Relaxed point defects in Zn2GaO2N (Cmc21)

Each is one defect in a periodic cell, named by the atoms that it adds and removes. Nearby atoms may have rearranged, and its site needn't be the most stable one. Unless it was free, the lattice is the bulk crystal's, which may come from another functional.

One interstitial N atom (Ga12N13O24Zn24, charge +1, atomic moments summing to 1.5 μB), loosely relaxed in r2SCAN+rVV10:
73
Lattice="-9.5863 0 0 -4.7932 -8.3554 0 0 0 10.391" pbc="T T T"
Zn -11.182 -6.456 0.025
Zn -4.793 -6.528 0.049
Ga -9.61 -3.791 0.026
Ga -3.17 -3.791 0.026
Zn -8.01 -0.973 0.043
Zn -4.756 -0.972 0.045
Zn -7.984 -6.525 0.05
Zn -1.592 -0.989 0.05
N -9.601 -3.799 1.924
N -6.393 -3.805 1.895
N -3.182 -3.798 1.924
O -11.189 -6.456 2.032
O -7.986 -6.478 2.041
O -4.802 -6.48 2.039
O -8.023 -0.904 1.991
O -4.76 -0.905 1.992
O -1.6 -0.933 2.016
Zn -6.393 -1.898 2.433
Ga -8.006 -4.631 2.546
Ga -4.778 -4.633 2.54
Ga -11.184 -4.616 2.615
Zn -9.592 -1.944 2.597
Zn -3.194 -1.945 2.601
Zn -6.396 -7.466 2.678
Zn -12.78 -7.444 2.672
Zn -9.598 -7.442 2.668
O -6.388 -1.778 4.421
N -11.18 -4.576 4.528
N -7.978 -4.571 4.474
N -4.789 -4.578 4.466
O -6.388 -7.477 4.644
O -12.79 -7.424 4.634
O -9.569 -7.424 4.63
O -9.57 -1.938 4.614
O -3.201 -1.94 4.618
Ga -6.381 -3.626 4.813
Zn -11.178 -6.435 5.19
Zn -7.958 -6.419 5.181
Zn -4.817 -6.422 5.18
Ga -9.569 -3.774 5.184
Ga -3.204 -3.777 5.185
Zn -1.592 -0.968 5.241
Zn -7.989 -0.918 5.213
Zn -4.784 -0.918 5.213
N -6.355 -3.183 6.703
N -9.573 -3.833 7.106
N -3.219 -3.838 7.108
O -11.19 -6.454 7.216
O -8.001 -6.533 7.205
O -4.792 -6.544 7.203
O -1.601 -0.99 7.21
O -8.048 -0.887 7.189
O -4.739 -0.878 7.189
N -6.398 -4.24 7.393
Zn -6.402 -7.517 7.84
Ga -11.187 -4.611 7.785
Zn -9.584 -1.975 7.785
Zn -3.212 -1.976 7.78
Zn -12.769 -7.439 7.858
Zn -9.608 -7.433 7.862
Ga -8.176 -4.802 7.913
Ga -4.616 -4.814 7.913
Zn -6.394 -1.591 7.88
N -11.184 -4.611 9.697
O -12.765 -7.49 9.818
O -9.6 -7.489 9.822
O -6.391 -7.502 9.811
N -8.022 -4.656 9.778
N -4.76 -4.657 9.777
O -9.581 -1.97 9.792
O -6.385 -1.971 9.795
O -3.19 -1.971 9.79
Ga -6.391 -3.829 10.363

One interstitial N atom (Ga12N13O24Zn24, charge +3), loosely relaxed in r2SCAN+rVV10:
73
Lattice="-9.5863 0 0 -4.7932 -8.3554 0 0 0 10.391" pbc="T T T"
Zn -4.781 -0.954 0.026
Zn -7.965 -0.946 0.011
N -9.305 -3.802 1.622
N -6.393 -3.771 1.864
N -3.22 -3.779 1.883
O -11.162 -6.437 1.992
O -8.037 -6.443 1.967
O -4.8 -6.429 2.003
O -8.007 -0.926 1.999
O -4.812 -0.933 1.997
O -1.645 -0.868 1.979
N -10.106 -3.277 2.258
Zn -12.781 -7.433 2.588
Zn -6.42 -7.389 2.598
Ga -4.819 -4.59 2.567
Zn -6.401 -1.923 2.589
Zn -3.223 -1.918 2.584
Zn -9.6 -7.482 2.654
Ga -7.669 -4.8 2.712
Ga -11.601 -4.844 2.789
Zn -9.627 -1.291 2.918
N -7.986 -4.591 4.517
N -4.783 -4.575 4.472
O -12.776 -7.455 4.556
O -9.579 -7.468 4.601
O -6.37 -7.459 4.559
N -11.194 -4.609 4.569
O -6.386 -1.924 4.581
O -3.177 -1.926 4.579
O -9.579 -1.898 4.727
Zn -11.168 -6.511 5.238
Zn -7.981 -6.488 5.193
Zn -4.779 -6.434 5.182
Ga -9.579 -3.765 5.206
Ga -6.356 -3.739 5.186
Ga -3.229 -3.726 5.221
Zn -4.781 -0.953 5.24
Zn -7.906 -0.9 5.297
Zn -1.666 -0.898 5.306
N -9.577 -3.802 7.136
N -6.361 -3.783 7.074
N -3.204 -3.78 7.105
O -11.187 -6.48 7.212
O -7.979 -6.482 7.174
O -4.784 -6.446 7.187
O -7.953 -0.897 7.233
O -4.786 -0.93 7.194
O -1.619 -0.899 7.238
Ga -11.226 -4.65 7.706
Ga -7.92 -4.656 7.675
Zn -9.578 -1.867 7.665
Zn -9.578 -7.461 7.828
Ga -4.787 -4.615 7.777
Zn -6.37 -1.938 7.788
Zn -3.207 -1.931 7.798
Zn -12.799 -7.426 7.879
Zn -6.369 -7.416 7.855
N -7.923 -4.619 9.609
N -11.188 -4.601 9.657
N -4.768 -4.586 9.691
O -9.571 -1.901 9.748
O -12.767 -7.451 9.847
O -9.578 -7.472 9.797
O -6.376 -7.447 9.821
Ga -9.548 -3.747 9.754
O -6.383 -1.941 9.8
O -3.178 -1.939 9.809
Zn -7.994 -6.456 10.312
Zn -11.152 -6.449 10.337
Ga -6.364 -3.771 10.328
Ga -3.18 -3.766 10.345
Zn -4.781 -6.434 10.363
Zn -1.592 -0.938 10.379

One interstitial N atom (Ga12N13O24Zn24, charge -1), loosely relaxed in r2SCAN+rVV10:
73
Lattice="-9.5863 0 0 -4.7932 -8.3554 0 0 0 10.391" pbc="T T T"
Ga -9.569 -3.728 0.009
Zn -4.762 -0.916 0.043
Zn -7.977 -0.843 0.062
Zn -1.54 -0.762 0.136
O -5.287 -7.089 1.2
N -9.58 -3.772 1.916
N -6.376 -3.795 1.898
N -3.206 -3.814 1.9
O -11.168 -6.431 2.005
O -8.02 -6.437 2.024
O -7.947 -0.911 2.032
O -4.803 -0.914 2.015
O -1.671 -0.976 2.102
N -4.801 -6.532 2.48
Zn -9.601 -7.433 2.621
Ga -4.796 -4.654 2.601
Ga -11.183 -4.588 2.581
Ga -7.979 -4.594 2.574
Zn -6.379 -1.952 2.583
Zn -3.253 -1.987 2.592
Zn -9.582 -1.896 2.563
Zn -12.722 -7.443 2.74
Zn -6.528 -7.496 2.824
N -11.165 -4.55 4.501
N -7.978 -4.552 4.49
N -4.777 -4.538 4.535
O -9.588 -7.459 4.597
O -9.556 -1.92 4.586
O -6.364 -1.917 4.603
O -3.217 -1.929 4.606
O -12.708 -7.465 4.759
O -6.459 -7.486 4.835
Zn -4.789 -6.44 5.084
Zn -11.138 -6.394 5.198
Zn -8.042 -6.388 5.18
Ga -6.379 -3.754 5.181
Ga -3.181 -3.757 5.197
Ga -9.567 -3.745 5.191
Zn -1.592 -1.022 5.227
Zn -7.965 -0.971 5.252
Zn -4.783 -0.925 5.269
N -9.57 -3.742 7.107
N -6.399 -3.747 7.091
N -3.163 -3.744 7.104
O -11.134 -6.392 7.206
O -8.049 -6.378 7.173
O -4.778 -6.391 7.17
O -1.579 -0.973 7.178
O -7.978 -0.923 7.217
O -4.775 -0.881 7.242
Zn -6.431 -7.434 7.56
Zn -12.746 -7.406 7.7
Ga -4.782 -4.535 7.717
Ga -11.161 -4.558 7.791
Ga -7.983 -4.566 7.791
Zn -9.577 -1.903 7.847
Zn -6.378 -1.907 7.814
Zn -3.175 -1.903 7.848
Zn -9.571 -7.398 7.895
O -6.502 -7.486 9.489
N -4.772 -4.488 9.63
O -12.693 -7.432 9.667
N -7.976 -4.553 9.706
N -11.163 -4.54 9.703
O -6.38 -1.89 9.819
O -9.563 -7.419 9.853
Zn -4.806 -6.417 9.918
O -9.573 -1.871 9.855
O -3.142 -1.881 9.85
Zn -11.175 -6.403 10.376
Zn -7.891 -6.433 10.384
Ga -6.371 -3.744 10.381
Ga -3.177 -3.732 10.386

One interstitial N atom (Ga12N13O24Zn24, charge -3), loosely relaxed in r2SCAN+rVV10:
73
Lattice="-9.5863 0 0 -4.7932 -8.3554 0 0 0 10.391" pbc="T T T"
Ga -9.593 -3.773 0.019
Ga -3.184 -3.786 0.065
Zn -1.537 -0.885 0.148
O -4.773 -0.973 1.837
O -11.249 -6.448 1.934
O -7.913 -6.418 1.904
N -6.393 -3.85 1.862
N -9.593 -3.813 1.938
O -8.031 -0.908 1.944
O -4.83 -6.451 1.98
N -3.193 -3.845 1.97
O -1.561 -0.907 2.114
Zn -9.579 -7.44 2.3
Zn -6.403 -1.942 2.391
Zn -3.206 -1.941 2.514
Zn -12.81 -7.445 2.616
Ga -11.178 -4.672 2.635
Ga -7.979 -4.626 2.585
Ga -4.813 -4.624 2.598
Zn -6.417 -7.407 2.695
Zn -9.537 -1.952 2.659
O -9.395 -7.402 4.196
O -6.424 -2.08 4.323
O -12.89 -7.445 4.531
N -11.169 -4.712 4.548
N -7.985 -4.616 4.499
N -4.796 -4.605 4.508
O -3.161 -1.969 4.547
O -6.382 -7.474 4.654
O -9.515 -1.955 4.65
Zn -4.768 -0.922 4.992
Ga -6.398 -3.756 5.145
Zn -11.082 -6.723 5.249
Zn -8.023 -6.475 5.162
Zn -4.794 -6.443 5.221
Ga -9.587 -3.808 5.187
Ga -3.174 -3.819 5.174
Zn -1.544 -0.983 5.214
Zn -7.721 -0.873 5.356
N -5.979 -0.165 6.213
N -9.63 -3.78 7.097
N -6.423 -3.692 7.073
N -3.223 -3.739 7.081
O -8.064 -6.418 7.19
O -4.877 -6.375 7.23
O -1.648 -0.888 7.175
O -11.334 -6.275 7.359
O -8.249 -0.905 7.353
Zn -9.744 -7.55 7.648
Zn -6.334 -1.702 7.569
Ga -8.013 -4.551 7.745
Zn -12.817 -7.419 7.792
Zn -6.47 -7.415 7.799
Ga -11.226 -4.53 7.822
Ga -4.829 -4.515 7.765
Zn -9.707 -1.969 7.837
Zn -3.092 -1.982 7.905
O -4.618 -1.019 8.25
N -8.006 -4.554 9.658
N -11.191 -4.538 9.729
N -4.788 -4.532 9.686
O -6.39 -7.456 9.779
O -12.855 -7.422 9.806
O -9.621 -7.338 9.913
O -6.496 -1.958 9.853
O -9.62 -1.944 9.851
O -3.003 -1.994 10
Zn -4.768 -0.953 10.2
Zn -11.242 -6.414 10.289
Zn -7.994 -6.411 10.285
Ga -6.414 -3.752 10.346
Zn -4.833 -6.388 10.359
Zn -8.017 -0.917 10.351

One interstitial N atom (Ga12N13O24Zn24, charge +2, atomic moments summing to 0.7 μB), loosely relaxed in r2SCAN+rVV10:
73
Lattice="-9.5863 0 0 -4.7932 -8.3554 0 0 0 10.391" pbc="T T T"
Zn -11.181 -6.461 0.014
Zn -7.977 -6.519 0.047
Ga -9.609 -3.779 0.02
Ga -6.384 -3.815 0.014
Ga -3.157 -3.778 0.027
Zn -4.787 -6.531 0.054
Zn -8.022 -0.955 0.053
Zn -1.585 -0.984 0.058
Zn -4.73 -0.949 0.057
N -9.608 -3.797 1.915
N -6.396 -3.802 1.942
N -3.181 -3.794 1.921
O -11.194 -6.459 2.022
O -7.991 -6.48 2.034
O -4.802 -6.481 2.041
O -8.03 -0.9 1.998
O -4.759 -0.903 2
O -1.601 -0.932 2.019
Zn -6.396 -1.867 2.425
Ga -8.035 -4.646 2.535
Ga -4.756 -4.644 2.535
Ga -11.189 -4.621 2.608
Zn -9.599 -1.944 2.596
Zn -3.19 -1.943 2.605
Zn -6.399 -7.468 2.676
Zn -12.779 -7.44 2.68
Zn -9.605 -7.438 2.671
O -6.393 -1.8 4.444
N -11.193 -4.582 4.521
N -8.004 -4.583 4.476
N -4.795 -4.577 4.478
O -6.393 -7.475 4.643
O -12.801 -7.43 4.646
O -9.577 -7.433 4.636
O -9.576 -1.943 4.613
O -3.202 -1.942 4.622
Ga -6.404 -3.647 4.653
Zn -11.185 -6.438 5.185
Zn -7.966 -6.433 5.174
Zn -4.825 -6.425 5.174
Ga -9.593 -3.772 5.176
Ga -3.204 -3.773 5.186
Zn -1.594 -0.965 5.238
Zn -8.002 -0.926 5.2
Zn -4.778 -0.925 5.206
N -6.331 -3.204 6.722
N -9.58 -3.831 7.098
N -3.21 -3.834 7.109
O -11.192 -6.464 7.211
O -7.985 -6.53 7.204
O -4.809 -6.525 7.207
O -1.594 -0.986 7.207
O -8.016 -0.929 7.189
O -4.751 -0.91 7.191
N -6.388 -4.214 7.379
Zn -12.778 -7.453 7.828
Zn -9.602 -7.441 7.837
Ga -11.186 -4.622 7.783
Zn -9.592 -1.979 7.79
Zn -3.192 -1.977 7.788
Zn -6.401 -7.53 7.863
Ga -8.233 -4.828 7.918
Ga -4.545 -4.832 7.951
Zn -6.38 -1.514 7.957
N -11.178 -4.611 9.694
O -12.767 -7.486 9.788
O -9.59 -7.478 9.797
O -6.385 -7.497 9.822
N -7.999 -4.636 9.763
N -4.765 -4.645 9.791
O -9.576 -1.963 9.787
O -6.377 -1.963 9.831
O -3.183 -1.964 9.789

One interstitial N atom (Ga12N13O24Zn24, charge -2, atomic moments summing to 0.8 μB), relaxed in r2SCAN+rVV10:
73
Lattice="-9.5863 0 0 -4.7932 -8.3554 0 0 0 10.391" pbc="T T T"
Ga -9.601 -3.771 0.013
Ga -3.201 -3.774 0.036
Zn -1.569 -0.899 0.118
O -4.778 -0.954 1.841
O -11.239 -6.442 1.947
O -7.931 -6.431 1.928
N -9.594 -3.807 1.931
N -6.394 -3.847 1.865
N -3.197 -3.833 1.946
O -4.811 -6.461 1.995
O -8.021 -0.906 1.959
O -1.568 -0.913 2.085
Zn -9.587 -7.437 2.355
Zn -6.398 -1.943 2.402
Zn -3.208 -1.939 2.505
Zn -12.791 -7.447 2.635
Ga -11.183 -4.651 2.625
Ga -7.985 -4.624 2.582
Ga -4.808 -4.625 2.588
Zn -9.547 -1.948 2.647
Zn -6.409 -7.419 2.678
O -9.446 -7.408 4.27
O -6.394 -2.048 4.353
N -11.161 -4.686 4.54
N -7.979 -4.614 4.495
N -4.786 -4.612 4.501
O -3.128 -1.973 4.541
O -12.795 -7.471 4.582
O -6.361 -7.476 4.641
O -9.497 -1.944 4.645
Zn -4.709 -0.953 4.993
Ga -6.388 -3.766 5.142
Zn -7.996 -6.473 5.156
Zn -4.759 -6.457 5.201
Ga -9.577 -3.797 5.184
Ga -3.17 -3.82 5.171
Zn -1.521 -0.979 5.221
Zn -11.061 -6.656 5.267
Zn -7.741 -0.923 5.358
N -5.882 -0.232 6.268
N -9.633 -3.777 7.095
N -6.433 -3.719 7.068
N -3.236 -3.74 7.078
O -8.062 -6.423 7.184
O -4.872 -6.386 7.213
O -1.66 -0.884 7.18
O -11.327 -6.291 7.313
O -8.227 -0.901 7.326
Zn -6.403 -1.779 7.64
Zn -9.726 -7.466 7.722
Zn -12.836 -7.409 7.807
Zn -6.463 -7.407 7.807
Ga -8.024 -4.563 7.752
Ga -11.235 -4.528 7.81
Ga -4.837 -4.531 7.765
Zn -9.707 -1.959 7.831
Zn -3.137 -1.963 7.86
O -4.693 -0.986 8.181
N -8.015 -4.56 9.663
N -11.203 -4.535 9.716
N -4.803 -4.548 9.684
O -6.396 -7.455 9.783
O -12.843 -7.428 9.801
O -6.504 -1.957 9.838
O -9.63 -1.939 9.841
O -9.626 -7.33 9.871
O -3.067 -1.972 9.937
Zn -4.8 -0.935 10.196
Zn -11.247 -6.403 10.314
Zn -7.994 -6.413 10.306
Ga -6.422 -3.758 10.348
Zn -4.828 -6.403 10.367
Zn -8.03 -0.919 10.371

One interstitial Zn atom (Ga12N12O24Zn25, charge +2), loosely relaxed in r2SCAN+rVV10:
73
Lattice="-9.5863 0 0 -4.7932 -8.3554 0 0 0 10.391" pbc="T T T"
Zn -11.182 -6.425 0.033
Zn -7.96 -6.426 0.035
Zn -4.817 -6.426 0.037
Ga -6.389 -3.803 0.001
Zn -7.993 -0.971 0.106
Zn -4.773 -0.969 0.1
N -9.578 -3.799 1.859
N -6.391 -3.812 1.908
N -3.209 -3.796 1.86
O -1.6 -0.898 1.947
O -8 -6.453 2.039
O -4.788 -6.455 2.043
O -11.189 -6.44 2.056
O -7.993 -0.928 2.081
O -4.791 -0.927 2.073
Ga -11.187 -4.562 2.516
Zn -9.634 -1.953 2.505
Zn -3.155 -1.95 2.508
Zn -12.786 -7.433 2.632
Zn -9.589 -7.433 2.626
Zn -6.396 -7.44 2.628
Ga -7.997 -4.602 2.575
Ga -4.787 -4.604 2.576
Zn -6.39 -1.967 2.562
N -11.184 -4.483 4.43
N -7.994 -4.588 4.49
N -4.783 -4.592 4.492
O -9.683 -1.974 4.531
O -3.098 -1.973 4.534
O -6.387 -7.457 4.605
O -6.383 -1.919 4.629
O -12.703 -7.509 4.686
O -9.651 -7.501 4.673
Zn -11.175 -6.265 4.962
Zn -8.129 -1.08 5.016
Zn -4.642 -1.064 5.036
Zn -7.987 -6.446 5.167
Zn -4.784 -6.449 5.168
Ga -9.581 -3.78 5.17
Ga -6.386 -3.8 5.174
Ga -3.198 -3.778 5.17
Zn -1.594 -0.921 5.246
Zn -11.201 -8.27 6.281
N -9.589 -3.788 7.079
N -6.394 -3.802 7.082
N -3.201 -3.786 7.08
O -11.192 -6.505 7.205
O -7.983 -6.438 7.175
O -4.811 -6.439 7.177
O -7.933 -0.856 7.153
O -1.605 -0.91 7.205
O -4.868 -0.849 7.15
Zn -6.399 -7.421 7.833
Ga -11.189 -4.593 7.767
Ga -7.99 -4.602 7.77
Ga -4.798 -4.603 7.771
Zn -9.594 -1.934 7.762
Zn -3.207 -1.931 7.76
Zn -6.401 -2.043 7.896
Zn -12.934 -7.368 8.01
Zn -9.455 -7.359 8.004
N -11.182 -4.597 9.673
N -7.981 -4.597 9.677
N -4.797 -4.596 9.678
O -6.389 -7.447 9.794
O -9.56 -1.927 9.758
O -6.385 -1.935 9.844
O -3.208 -1.927 9.756
O -12.785 -7.471 9.91
O -9.58 -7.469 9.905
Ga -9.575 -3.778 10.344
Ga -3.2 -3.777 10.344
Zn -1.591 -0.945 10.37

One interstitial Zn atom (Ga12N12O24Zn25, charge +1, atomic moments summing to 0.7 μB), relaxed in r2SCAN+rVV10:
73
Lattice="-9.5863 0 0 -4.7932 -8.3554 0 0 0 10.391" pbc="T T T"
Zn -11.183 -6.425 0.023
Zn -7.958 -6.424 0.031
Zn -4.82 -6.424 0.033
Ga -6.388 -3.798 0.002
Zn -7.996 -0.969 0.093
Zn -4.774 -0.967 0.088
N -9.578 -3.8 1.864
N -6.392 -3.812 1.907
N -3.206 -3.798 1.865
O -1.599 -0.899 1.949
O -11.189 -6.44 2.042
O -7.993 -6.448 2.03
O -4.795 -6.449 2.032
O -7.994 -0.932 2.063
O -4.79 -0.93 2.057
Ga -11.186 -4.569 2.524
Zn -9.63 -1.95 2.512
Zn -3.158 -1.947 2.513
Zn -12.79 -7.435 2.617
Zn -9.585 -7.435 2.615
Zn -6.396 -7.44 2.63
Ga -7.996 -4.603 2.58
Ga -4.788 -4.604 2.579
Zn -6.391 -1.962 2.564
N -11.185 -4.502 4.438
N -7.994 -4.588 4.494
N -4.785 -4.591 4.493
O -9.676 -1.975 4.533
O -3.106 -1.974 4.535
O -12.741 -7.498 4.645
O -9.623 -7.493 4.64
O -6.39 -7.459 4.602
O -6.385 -1.934 4.61
Zn -11.179 -6.3 4.962
Zn -8.122 -1.067 5.039
Zn -4.653 -1.055 5.052
Zn -4.789 -6.452 5.167
Zn -7.988 -6.449 5.167
Ga -9.583 -3.782 5.171
Ga -6.387 -3.796 5.174
Ga -3.198 -3.78 5.171
Zn -1.596 -0.924 5.245
Zn -11.195 -8.272 6.302
N -9.59 -3.789 7.081
N -6.392 -3.802 7.084
N -3.197 -3.788 7.082
O -11.19 -6.494 7.228
O -7.977 -6.433 7.179
O -4.812 -6.435 7.179
O -7.947 -0.864 7.177
O -4.845 -0.859 7.176
O -1.602 -0.913 7.205
Zn -6.397 -7.425 7.826
Ga -11.188 -4.595 7.772
Ga -7.99 -4.6 7.77
Ga -4.796 -4.601 7.77
Zn -9.592 -1.932 7.764
Zn -3.202 -1.93 7.763
Zn -6.398 -2.036 7.891
Zn -12.929 -7.369 8.004
Zn -9.455 -7.362 8
N -11.184 -4.59 9.679
N -7.982 -4.591 9.678
N -4.797 -4.592 9.679
O -6.39 -7.446 9.79
O -9.569 -1.93 9.766
O -6.386 -1.936 9.845
O -3.204 -1.929 9.765
O -12.791 -7.465 9.911
O -9.577 -7.463 9.908
Ga -9.577 -3.776 10.348
Ga -3.201 -3.774 10.349
Zn -1.592 -0.941 10.372

One interstitial Ga atom (Ga13N12O24Zn24, charge +3), loosely relaxed in r2SCAN+rVV10:
73
Lattice="-9.5863 0 0 -4.7932 -8.3554 0 0 0 10.391" pbc="T T T"
Zn -7.99 -6.384 0.03
Zn -4.743 -6.401 0.049
Zn -11.236 -6.4 0.052
Zn -4.785 -0.995 0.105
Zn -1.589 -0.992 0.102
N -9.627 -3.76 1.832
N -6.356 -3.761 1.829
N -3.198 -3.819 1.903
O -7.989 -0.881 1.951
O -11.196 -6.442 2.063
O -4.794 -6.444 2.058
O -4.782 -0.944 2.089
O -1.608 -0.942 2.084
O -7.996 -6.405 2.157
Zn -9.638 -7.459 2.505
Zn -6.352 -7.459 2.51
Ga -7.991 -4.422 2.458
Zn -9.544 -1.929 2.518
Zn -6.439 -1.93 2.518
Ga -11.18 -4.59 2.583
Ga -4.804 -4.591 2.581
Zn -3.194 -1.991 2.575
Zn -12.79 -7.437 2.674
Zn -7.996 -6.258 4.355
N -7.989 -4.414 4.39
N -11.161 -4.619 4.499
N -4.814 -4.616 4.496
O -9.492 -1.965 4.537
O -6.474 -1.963 4.54
O -12.786 -7.445 4.645
O -3.184 -1.974 4.616
O -9.408 -7.538 4.796
O -6.573 -7.535 4.79
Zn -4.891 -1.145 5.041
Zn -1.48 -1.14 5.056
Zn -11.159 -6.465 5.207
Zn -4.824 -6.462 5.206
Ga -9.586 -3.782 5.175
Ga -6.388 -3.783 5.175
Ga -3.194 -3.844 5.178
Zn -7.982 -0.923 5.245
Ga -7.993 -7.964 6.216
N -9.595 -3.773 7.08
N -6.391 -3.773 7.081
N -3.197 -3.791 7.083
O -4.606 -0.731 7.09
O -1.786 -0.728 7.089
O -11.188 -6.438 7.206
O -4.808 -6.437 7.203
O -7.992 -0.891 7.205
O -8 -6.544 7.405
Zn -9.594 -1.911 7.734
Zn -6.394 -1.911 7.736
Zn -12.794 -7.404 7.842
Ga -11.193 -4.591 7.778
Ga -7.993 -4.589 7.767
Ga -4.79 -4.59 7.773
Zn -3.197 -2.008 7.856
Zn -9.775 -7.36 8.127
Zn -6.226 -7.352 8.124
N -11.19 -4.586 9.679
N -7.988 -4.566 9.68
N -4.784 -4.586 9.675
O -9.606 -1.896 9.721
O -6.358 -1.896 9.721
O -12.782 -7.436 9.801
O -3.188 -1.93 9.816
O -9.594 -7.46 10.02
O -6.386 -7.458 10.016
Ga -9.602 -3.745 10.316
Ga -6.37 -3.748 10.315
Ga -3.193 -3.788 10.385
Zn -7.981 -0.934 10.369

One interstitial Ga atom (Ga13N12O24Zn24, charge +1), loosely relaxed in r2SCAN+rVV10:
73
Lattice="-9.5863 0 0 -4.7932 -8.3554 0 0 0 10.391" pbc="T T T"
Zn -4.787 -6.407 0.026
Zn -4.805 -0.934 0.026
O -6.417 -7.502 0.245
Zn -8.035 -6.247 0.22
Zn -1.431 -1.13 0.451
N -9.573 -3.731 1.84
O -11.177 -6.365 1.941
N -6.372 -3.727 1.86
N -3.178 -3.738 1.852
O -7.941 -0.848 1.946
O -4.791 -0.857 1.971
O -4.742 -6.37 2.091
O -8.038 -6.351 2.197
O -1.563 -0.932 2.4
Zn -6.378 -7.344 2.513
Zn -12.73 -7.384 2.609
Zn -9.663 -7.4 2.618
Ga -11.165 -4.529 2.551
Ga -7.975 -4.465 2.582
Ga -4.777 -4.52 2.558
Zn -9.426 -1.935 2.604
Zn -6.377 -1.882 2.579
Zn -3.28 -1.932 2.586
N -11.16 -4.506 4.471
N -4.783 -4.495 4.462
N -7.969 -4.439 4.464
O -12.738 -7.422 4.578
O -9.641 -7.434 4.571
O -9.451 -1.908 4.564
O -6.368 -1.87 4.579
O -3.264 -1.915 4.569
Zn -1.56 -1.019 4.832
O -6.401 -7.39 4.91
Zn -8.099 -6.311 4.91
Zn -4.697 -6.347 5.024
Zn -11.182 -6.359 5.169
Ga -9.565 -3.706 5.201
Ga -6.368 -3.702 5.171
Ga -3.185 -3.729 5.169
Zn -4.793 -0.891 5.238
Zn -7.935 -0.882 5.26
O -1.518 -1.017 6.835
O -8.079 -6.303 6.926
Ga -6.474 -7.445 7.009
O -4.838 -6.434 7.095
N -3.2 -3.779 7.083
N -9.581 -3.732 7.105
N -6.377 -3.748 7.08
O -11.206 -6.404 7.186
O -7.97 -0.86 7.222
O -4.78 -0.869 7.204
Zn -3.144 -1.9 7.641
Zn -9.579 -7.347 7.742
Ga -7.98 -4.56 7.727
Ga -4.803 -4.588 7.75
Zn -9.585 -1.867 7.749
Zn -6.375 -1.896 7.742
Zn -12.818 -7.374 7.814
Ga -11.172 -4.558 7.751
Zn -7.365 -8.114 9.056
N -7.959 -4.556 9.656
N -4.775 -4.573 9.666
N -11.163 -4.543 9.66
O -12.782 -7.397 9.783
O -9.48 -7.419 9.78
O -9.57 -1.881 9.79
O -6.362 -1.898 9.753
O -3.091 -1.821 9.804
Zn -11.162 -6.401 10.322
Ga -9.561 -3.738 10.321
Ga -6.363 -3.731 10.343
Ga -3.174 -3.742 10.335
Zn -7.944 -0.892 10.368

One interstitial Ga atom (Ga13N12O24Zn24, charge +2, atomic moments summing to 0.7 μB), loosely relaxed in r2SCAN+rVV10:
73
Lattice="-9.5863 0 0 -4.7932 -8.3554 0 0 0 10.391" pbc="T T T"
Zn -7.944 -0.903 0.014
Zn -7.986 -6.256 0.15
Zn -4.834 -0.951 0.09
Zn -1.422 -1.079 0.381
O -11.149 -6.377 1.936
N -9.569 -3.722 1.872
N -6.375 -3.728 1.863
N -3.169 -3.728 1.861
O -4.75 -6.379 2.027
O -7.964 -0.871 1.975
O -4.784 -0.866 2.019
O -8.002 -6.363 2.133
O -1.57 -0.886 2.309
Zn -6.362 -7.337 2.453
Ga -11.16 -4.541 2.543
Ga -4.776 -4.519 2.527
Zn -12.722 -7.389 2.553
Zn -9.626 -7.392 2.622
Ga -7.971 -4.479 2.581
Zn -9.479 -1.919 2.643
Zn -6.387 -1.889 2.586
Zn -3.241 -1.92 2.602
N -4.785 -4.497 4.439
O -12.723 -7.446 4.531
N -11.158 -4.524 4.462
N -7.977 -4.469 4.48
O -9.611 -7.438 4.59
O -9.53 -1.886 4.634
O -6.383 -1.886 4.586
O -3.229 -1.91 4.614
O -6.374 -7.384 4.965
Zn -8.106 -6.319 4.969
Zn -4.63 -6.339 4.965
Zn -1.594 -1 5.001
Zn -11.184 -6.374 5.138
Ga -3.179 -3.756 5.15
Ga -9.578 -3.717 5.196
Ga -6.369 -3.713 5.167
Zn -7.943 -0.889 5.246
Zn -4.811 -0.909 5.219
Ga -6.361 -7.289 6.908
O -7.997 -6.38 7.108
O -4.771 -6.407 7.115
N -6.376 -3.76 7.077
N -3.19 -3.813 7.06
N -9.586 -3.73 7.103
O -11.22 -6.386 7.154
O -8.003 -0.866 7.207
O -4.8 -0.871 7.198
O -1.637 -0.788 7.227
Zn -3.269 -2.001 7.64
Zn -9.674 -7.357 7.718
Zn -12.777 -7.398 7.837
Ga -11.171 -4.561 7.768
Ga -4.796 -4.565 7.767
Ga -7.981 -4.529 7.765
Zn -9.594 -1.873 7.78
Zn -6.412 -1.9 7.75
Zn -7.563 -8.267 8.941
O -9.43 -7.463 9.739
N -11.151 -4.543 9.672
N -7.962 -4.527 9.673
N -4.763 -4.543 9.671
O -12.736 -7.411 9.794
O -9.558 -1.883 9.793
O -6.366 -1.891 9.754
O -3.115 -1.813 9.784
O -6.396 -7.496 10.271
Zn -11.123 -6.404 10.325
Ga -3.159 -3.734 10.348
Zn -4.748 -6.397 10.354
Ga -9.559 -3.725 10.355
Ga -6.359 -3.72 10.351
